Relaxed structures from a DFT study of these cases:
- HfCl4 adsorbed on a full inhibitor layer of bis(dimethylamino)dimethylsilane (bound by SiMe2(NMe2)2 → SiC4H12N* + C2H6N*; 1.3 per nm²) on bare C54-TiSi2(001)
- the reaction HfCl4 → HfCl3* + Cl* at a full inhibitor layer of bis(dimethylamino)dimethylsilane (bound by SiMe2(NMe2)2 → SiC4H12N* + C2H6N*; 1.3 per nm²) on bare C54-TiSi2(001)
- the reaction HfCl4 → HfCl4* (between the inhibitors) at a full inhibitor layer of bis(dimethylamino)dimethylsilane (bound by SiMe2(NMe2)2 → SiC4H12N* + C2H6N*; 1.3 per nm²) on bare C54-TiSi2(001)
- HfCl4 adsorbed on a full inhibitor layer of bis(dimethylamino)dimethylsilane (bound by SiMe2(NMe2)2 → SiC4H12N* + C2H6N*; 1.3 per nm²), less one molecule per cell, on bare C54-TiSi2(001)
- the reaction HfCl4 → HfCl3* + Cl* at a full inhibitor layer of bis(dimethylamino)dimethylsilane (bound by SiMe2(NMe2)2 → SiC4H12N* + C2H6N*; 1.3 per nm²), less one molecule per cell, on bare C54-TiSi2(001)

They can include metastable forms and reference structures, such as a clean host or a free molecule. Learned potentials proposed many of the starting structures, and made any amorphous part.

A slab (C6Cl4H18HfN2Si65Ti32), relaxed in r2SCAN+rVV10 with the first 48 atoms held:
128
Lattice="12.5473 0 0 -1.763 12.492 0 0 0 22.5" pbc="T T F"
Si 4.962 0.254 6
Ti 2.242 0.781 6
Si 12.07 1.307 6
Si 9.447 1.816 6
Ti 6.727 2.342 6
Si 4.008 2.869 6
Si 1.384 3.377 6
Ti 11.212 3.904 6
Si 8.493 4.43 6
Si 5.869 4.939 6
Ti 3.15 5.465 6
Si 0.43 5.992 6
Si 10.354 6.5 6
Ti 7.634 7.027 6
Si 4.915 7.553 6
Si 2.292 8.062 6
Ti -0.428 8.588 6
Si 9.4 9.115 6
Si 6.776 9.623 6
Ti 4.057 10.15 6
Si 1.338 10.676 6
Si -1.286 11.184 6
Ti 8.542 11.711 6
Si 5.822 12.238 6
Ti 0 0 8.127
Si 9.828 0.527 8.127
Si 7.204 1.035 8.127
Ti 4.485 1.562 8.127
Si 1.765 2.088 8.127
Si 11.689 2.596 8.127
Ti 8.97 3.123 8.127
Si 6.25 3.65 8.127
Si 3.627 4.158 8.127
Ti 0.907 4.684 8.127
Si 10.735 5.211 8.127
Si 8.112 5.719 8.127
Ti 5.392 6.246 8.127
Si 2.673 6.773 8.127
Si 0.049 7.281 8.127
Ti 9.877 7.808 8.127
Si 7.158 8.334 8.127
Si 4.534 8.842 8.127
Ti 1.815 9.369 8.127
Si -0.905 9.896 8.127
Si 9.019 10.404 8.127
Ti 6.299 10.931 8.127
Si 3.58 11.457 8.127
Si 0.956 11.965 8.127
Si 8.042 2.096 10.245
Si 9.899 4.167 10.236
Ti 11.649 6.252 10.222
Si 7.235 11.976 10.25
Si 3.564 0.514 10.274
Si 0.928 1.083 10.295
Ti 10.762 1.56 10.34
Si 5.387 2.608 10.303
Ti 2.681 3.133 10.299
Si -0.019 3.68 10.328
Ti 7.194 4.681 10.29
Si 4.495 5.146 10.264
Si 1.832 5.743 10.304
Si 8.935 6.768 10.252
Si 6.304 7.292 10.29
Ti 3.621 7.781 10.273
Si 0.893 8.301 10.263
Si 10.814 8.794 10.275
Ti 8.108 9.37 10.339
Si 5.37 9.907 10.347
Si 2.699 10.45 10.262
Ti -0.018 10.948 10.275
Si 9.87 11.475 10.265
Ti 4.529 12.485 10.276
Ti 8.494 0.807 12.345
Si 5.785 1.33 12.341
Si 3.187 1.678 12.34
Si 10.28 3.02 12.313
Si 7.687 3.263 12.35
Si 4.108 6.325 12.289
Si 3.118 9.21 12.259
Si 0.491 9.528 12.291
Ti 10.358 10.136 12.329
Si -0.564 12.349 12.349
Si 2.138 4.539 12.393
Si -0.427 5.101 12.42
Ti 9.428 5.451 12.386
Si 6.702 6.087 12.366
Si 11.251 7.497 12.434
Si 8.699 7.919 12.364
Si 7.586 10.882 12.381
Ti 5.784 8.566 12.499
Si 4.982 11.201 12.51
Ti 2.239 11.675 12.498
Si 11.208 0.192 12.578
Ti 0.424 2.419 12.58
Ti 1.395 7.088 12.55
Ti 4.919 3.853 12.659
N 4.917 3.72 14.601
Hf 3.932 10.02 14.612
Si 11.485 0.966 14.808
N 0.217 2.297 14.818
H 5.457 1.69 14.887
H 4.306 5.735 14.882
Cl 2.288 7.894 14.882
Cl 5.759 8.355 14.932
Cl 1.918 11.466 14.938
H 1.861 0.957 15.04
H 11.385 3.896 15.084
H 9.488 2.464 15.213
H 2.259 2.669 15.228
C 1.507 1.903 15.439
H 0.532 4.315 15.358
H -1.298 11.538 15.376
C 5.305 2.608 15.452
C -0.223 3.537 15.498
C 4.595 4.856 15.455
H 9.196 0.775 15.648
C 9.938 1.582 15.671
H 9.56 11.25 15.832
C 10.357 12.001 15.802
H 6.238 2.835 15.988
Cl 5.161 11.546 16.011
H 3.762 4.607 16.13
H 5.455 5.129 16.082
H 4.537 2.412 16.214
H 1.397 1.809 16.525
H -0.348 3.361 16.573
H 10.129 1.804 16.726
H 10.58 12.28 16.835

A slab (C6H18N2Si65Ti32), relaxed in r2SCAN+rVV10 with the first 48 atoms held:
123
Lattice="12.5473 0 0 -1.763 12.492 0 0 0 25" pbc="T T F"
Si 4.962 0.254 6
Ti 2.242 0.781 6
Si 12.07 1.307 6
Si 9.447 1.816 6
Ti 6.727 2.342 6
Si 4.008 2.869 6
Si 1.384 3.377 6
Ti 11.212 3.904 6
Si 8.493 4.43 6
Si 5.869 4.939 6
Ti 3.15 5.465 6
Si 0.43 5.992 6
Si 10.354 6.5 6
Ti 7.634 7.027 6
Si 4.915 7.553 6
Si 2.292 8.062 6
Ti -0.428 8.588 6
Si 9.4 9.115 6
Si 6.776 9.623 6
Ti 4.057 10.15 6
Si 1.338 10.676 6
Si -1.286 11.184 6
Ti 8.542 11.711 6
Si 5.822 12.238 6
Ti 0 0 8.127
Si 9.828 0.527 8.127
Si 7.204 1.035 8.127
Ti 4.485 1.562 8.127
Si 1.765 2.088 8.127
Si 11.689 2.596 8.127
Ti 8.97 3.123 8.127
Si 6.25 3.65 8.127
Si 3.627 4.158 8.127
Ti 0.907 4.684 8.127
Si 10.735 5.211 8.127
Si 8.112 5.719 8.127
Ti 5.392 6.246 8.127
Si 2.673 6.773 8.127
Si 0.049 7.281 8.127
Ti 9.877 7.808 8.127
Si 7.158 8.334 8.127
Si 4.534 8.842 8.127
Ti 1.815 9.369 8.127
Si -0.905 9.896 8.127
Si 9.019 10.404 8.127
Ti 6.299 10.931 8.127
Si 3.58 11.457 8.127
Si 0.956 11.965 8.127
Si 3.555 0.522 10.247
Si 9.88 4.174 10.248
Ti 11.652 6.264 10.234
Si 0.933 1.049 10.326
Si 8.047 2.072 10.255
Si 5.396 2.607 10.311
Ti 2.683 3.135 10.322
Si -0.02 3.679 10.326
Ti 7.184 4.684 10.33
Si 4.467 5.193 10.31
Si 1.836 5.741 10.263
Si 8.924 6.818 10.288
Si 6.306 7.311 10.26
Ti 3.601 7.811 10.274
Si 0.873 8.346 10.273
Si 10.829 8.809 10.283
Ti 8.098 9.367 10.259
Si 5.361 9.906 10.285
Si 2.752 10.395 10.268
Ti 0.014 10.939 10.271
Si 9.864 11.434 10.278
Si 7.253 11.916 10.296
Ti 4.52 12.481 10.261
Ti 10.766 1.546 10.363
Si 3.217 1.654 12.342
Si 10.265 3.047 12.339
Ti 8.481 0.73 12.379
Si 5.797 1.288 12.376
Si 7.695 3.196 12.371
Si 2.108 4.574 12.368
Si -0.482 5.075 12.429
Ti 9.361 5.484 12.38
Si 6.641 6.157 12.363
Si 4.07 6.462 12.384
Ti 1.373 7.069 12.411
Si 11.191 7.463 12.435
Ti 5.81 8.602 12.423
Si 3.122 9.191 12.386
Si 0.562 9.62 12.38
Ti 10.406 10.115 12.4
Si 4.987 11.163 12.4
Ti 2.282 11.709 12.392
Si -0.501 12.249 12.412
Si 8.556 8.152 12.457
Si 7.7 10.582 12.483
Si 11.19 0.151 12.552
Ti 0.424 2.398 12.562
Ti 4.923 3.886 12.648
N 4.897 3.869 14.61
Si 11.461 0.916 14.774
N 0.223 2.217 14.816
H 6.006 2.088 14.887
H 3.755 5.626 14.901
H 1.821 0.83 15.046
H 11.429 3.845 15.083
H 2.273 2.528 15.243
H 9.49 2.463 15.19
C 1.495 1.787 15.448
H 0.582 4.223 15.37
H -1.386 11.463 15.421
C 5.539 2.885 15.464
C -0.191 3.462 15.503
C 4.313 4.884 15.47
H 9.164 0.778 15.605
C 9.922 1.57 15.642
H 9.46 11.216 15.827
C 10.269 11.953 15.816
H 5.093 5.41 16.041
H 4.809 2.427 16.149
H 6.316 3.355 16.086
H 3.629 4.428 16.203
H 1.372 1.696 16.535
H -0.328 3.283 16.576
H 10.113 1.777 16.7
H 10.465 12.246 16.851

A slab (C6Cl4H18HfN2Si65Ti32), relaxed in r2SCAN+rVV10 with the first 48 atoms held:
128
Lattice="12.5473 0 0 -1.763 12.492 0 0 0 22.5" pbc="T T F"
Si 4.962 0.254 6
Ti 2.242 0.781 6
Si 12.07 1.307 6
Si 9.447 1.816 6
Ti 6.727 2.342 6
Si 4.008 2.869 6
Si 1.384 3.377 6
Ti 11.212 3.904 6
Si 8.493 4.43 6
Si 5.869 4.939 6
Ti 3.15 5.465 6
Si 0.43 5.992 6
Si 10.354 6.5 6
Ti 7.634 7.027 6
Si 4.915 7.553 6
Si 2.292 8.062 6
Ti -0.428 8.588 6
Si 9.4 9.115 6
Si 6.776 9.623 6
Ti 4.057 10.15 6
Si 1.338 10.676 6
Si -1.286 11.184 6
Ti 8.542 11.711 6
Si 5.822 12.238 6
Ti 0 0 8.127
Si 9.828 0.527 8.127
Si 7.204 1.035 8.127
Ti 4.485 1.562 8.127
Si 1.765 2.088 8.127
Si 11.689 2.596 8.127
Ti 8.97 3.123 8.127
Si 6.25 3.65 8.127
Si 3.627 4.158 8.127
Ti 0.907 4.684 8.127
Si 10.735 5.211 8.127
Si 8.112 5.719 8.127
Ti 5.392 6.246 8.127
Si 2.673 6.773 8.127
Si 0.049 7.281 8.127
Ti 9.877 7.808 8.127
Si 7.158 8.334 8.127
Si 4.534 8.842 8.127
Ti 1.815 9.369 8.127
Si -0.905 9.896 8.127
Si 9.019 10.404 8.127
Ti 6.299 10.931 8.127
Si 3.58 11.457 8.127
Si 0.956 11.965 8.127
Si 8.038 2.098 10.245
Si 9.892 4.157 10.235
Si 8.941 6.777 10.246
Si 10.803 8.839 10.244
Ti 6.289 -0.001 10.262
Si 3.565 0.497 10.272
Si 0.946 1.053 10.301
Ti 10.761 1.563 10.331
Si 5.387 2.606 10.306
Ti 2.69 3.118 10.288
Si 0.001 3.628 10.282
Ti 7.193 4.686 10.283
Si 4.489 5.156 10.273
Si 1.82 5.742 10.294
Ti 11.645 6.254 10.274
Si 6.296 7.287 10.296
Ti 3.614 7.797 10.29
Si 0.894 8.319 10.285
Ti 8.098 9.381 10.336
Si 5.371 9.9 10.328
Si 2.723 10.416 10.31
Ti -0.008 10.941 10.259
Si 9.866 11.486 10.265
Si 7.233 11.985 10.255
Si 5.771 1.318 12.342
Si 3.184 1.664 12.338
Si 10.249 3.006 12.314
Si 7.662 3.282 12.348
Si -0.393 4.881 12.332
Si 4.09 6.353 12.308
Si 0.475 9.556 12.327
Ti 10.318 10.157 12.335
Ti 8.485 0.817 12.354
Si 2.169 4.52 12.358
Ti 9.441 5.464 12.361
Si 6.676 6.056 12.372
Si 11.149 7.665 12.35
Si 8.6 7.904 12.361
Si 3.086 9.172 12.388
Si 7.627 10.901 12.396
Si 5.011 11.223 12.424
Si -0.553 12.275 12.355
Ti 5.774 8.557 12.496
Ti 2.241 11.685 12.52
Si 11.214 0.252 12.577
Ti 0.457 2.392 12.562
Ti 1.346 7.04 12.583
Ti 4.903 3.861 12.658
N 4.891 3.748 14.603
Hf 4.15 10.279 14.611
Si 11.51 1.026 14.813
N 0.311 2.281 14.805
H 5.635 1.783 14.88
H 4.073 5.687 14.889
Cl 1.498 7.165 14.89
H 1.867 0.845 15.034
Cl 5.608 8.342 14.978
Cl 2.016 11.424 15.018
H 11.581 3.966 15.069
H 2.376 2.531 15.195
H 9.637 2.668 15.248
H 0.754 4.289 15.306
C 1.578 1.817 15.423
H -1.398 11.503 15.375
C 5.377 2.674 15.451
C -0.041 3.559 15.472
C 4.466 4.847 15.459
H 9.226 1.01 15.694
C 10.028 1.755 15.698
H 9.448 11.331 15.846
C 10.293 12.026 15.808
H 6.273 2.99 16.006
Cl 5.426 11.776 15.965
H 3.675 4.515 16.148
H 5.303 5.21 16.071
H 4.62 2.39 16.197
H 1.47 1.746 16.511
H -0.16 3.406 16.551
H 10.266 1.961 16.746
H 10.544 12.294 16.838
